Relaxed crystal structures

NbIBr2Cl (Immm), relaxed in r2SCAN+rVV10:
{"group": "Immm", "cell": {"a": 7.288, "b": 8.534, "c": 9.716}, "sites": [["Nb", "4e", 0.2944, 0, 0], ["I", "4i", 0, 0, 0.2028], ["Br", "8n", 0.2553, 0.2867, 0], ["Cl", "4j", 0.5, 0, 0.1982]]}

NbI3 (Pmmn), relaxed in r2SCAN+rVV10:
{"group": "Pmmn", "origin": 2, "cell": {"a": 6.349, "b": 12.532, "c": 7.236}, "sites": [["Nb", "4f", 0.461, 0.25, 0.2568], ["I", "2a", 0.25, 0.25, 0.5968], ["I", "4e", 0.25, 0.4202, 0.0864], ["I", "2b", 0.25, 0.75, 0.0551], ["I", "4e", 0.25, 0.5944, 0.5878]]}

NbI2Cl2 (Immm), relaxed in r2SCAN+rVV10:
{"group": "Immm", "cell": {"a": 6.809, "b": 9.801, "c": 9.121}, "sites": [["Nb", "4e", 0.2848, 0, 0], ["Cl", "4i", 0, 0, 0.1801], ["I", "8n", 0.2528, 0.2794, 0], ["Cl", "4j", 0.5, 0, 0.2119]]}

NbICl3 (Imm2), relaxed in r2SCAN+rVV10:
{"group": "Imm2", "cell": {"a": 6.989, "b": 9.234, "c": 8.792}, "sites": [["Nb", "4c", 0.2192, 0, 0], ["I", "4c", 0.2514, 0, 0.3041], ["Cl", "4c", 0.2401, 0, 0.7371], ["Cl", "4d", 0, 0.2045, 0.0042], ["Cl", "4d", 0, 0.6762, 0.4995]]}

NbI2BrCl (Pmmm), relaxed in r2SCAN+rVV10:
{"group": "Pmmm", "cell": {"a": 7.462, "b": 9.237, "c": 9.383}, "sites": [["Nb", "2i", 0.2871, 0, 0], ["Nb", "2l", 0.2146, 0.5, 0.5], ["I", "2q", 0, 0, 0.2083], ["I", "2s", 0.5, 0, 0.2406], ["I", "4y", 0.2534, 0.2909, 0], ["Br", "2r", 0, 0.5, 0.2858], ["Br", "2t", 0.5, 0.5, 0.3175], ["Cl", "4z", 0.2352, 0.25, 0.5]]}

NbIBr3 (C2/m), relaxed in r2SCAN+rVV10:
{"group": "C2/m", "cell": {"a": 12.618, "b": 7.261, "c": 13.466, "beta": 93.32}, "sites": [["Nb", "4g", 0, 0.2168, 0], ["Nb", "4h", 0, 0.2846, 0.5], ["I", "8j", 0.129, 0.2484, 0.1656], ["Br", "4i", 0.8727, 0, 0.0855], ["Br", "4i", 0.3894, 0, 0.0735], ["Br", "8j", 0.115, 0.2557, 0.6541], ["Br", "4i", 0.3686, 0, 0.5813], ["Br", "4i", 0.8873, 0, 0.5713]]}

NbI5 (P-1), relaxed in r2SCAN+rVV10:
{"group": "P-1", "cell": {"a": 7.623, "b": 10.354, "c": 7.032, "alpha": 90.95, "beta": 116.29, "gamma": 108.99}, "sites": [["Nb", "2i", 0.223, 0.2237, 0.1069], ["I", "2i", 0.1898, 0.9542, 0.2479], ["I", "2i", 0.3886, 0.15, 0.8728], ["I", "2i", 0.9947, 0.7493, 0.6832], ["I", "2i", 0.5921, 0.3369, 0.4605], ["I", "2i", 0.8129, 0.5579, 0.0758]]}

NbIBr3 (C2/m), relaxed in r2SCAN:
{"group": "C2/m", "cell": {"a": 13.095, "b": 7.314, "c": 13.941, "beta": 94.32}, "sites": [["Nb", "4g", 0, 0.2171, 0], ["Nb", "4h", 0, 0.2844, 0.5], ["I", "8j", 0.1268, 0.2485, 0.1611], ["Br", "4i", 0.8779, 0, 0.0815], ["Br", "4i", 0.3943, 0, 0.0701], ["Br", "8j", 0.1132, 0.2562, 0.6491], ["Br", "4i", 0.375, 0, 0.5788], ["Br", "4i", 0.8926, 0, 0.5685]]}

NbIBr3 (Immm), relaxed in r2SCAN+rVV10:
{"group": "Immm", "cell": {"a": 7.411, "b": 8.531, "c": 9.799}, "sites": [["Nb", "4e", 0.2922, 0, 0], ["I", "4i", 0, 0, 0.1991], ["Br", "8n", 0.2575, 0.2876, 0], ["Br", "4j", 0.5, 0, 0.2106]]}

NbIBr3 (Immm), relaxed in r2SCAN+rVV10:
{"group": "Immm", "cell": {"a": 7.34, "b": 8.579, "c": 9.953}, "sites": [["Nb", "4e", 0.2808, 0, 0], ["Br", "4i", 0, 0, 0.1772], ["Br", "8n", 0.2579, 0.2877, 0], ["I", "4j", 0.5, 0, 0.2242]]}
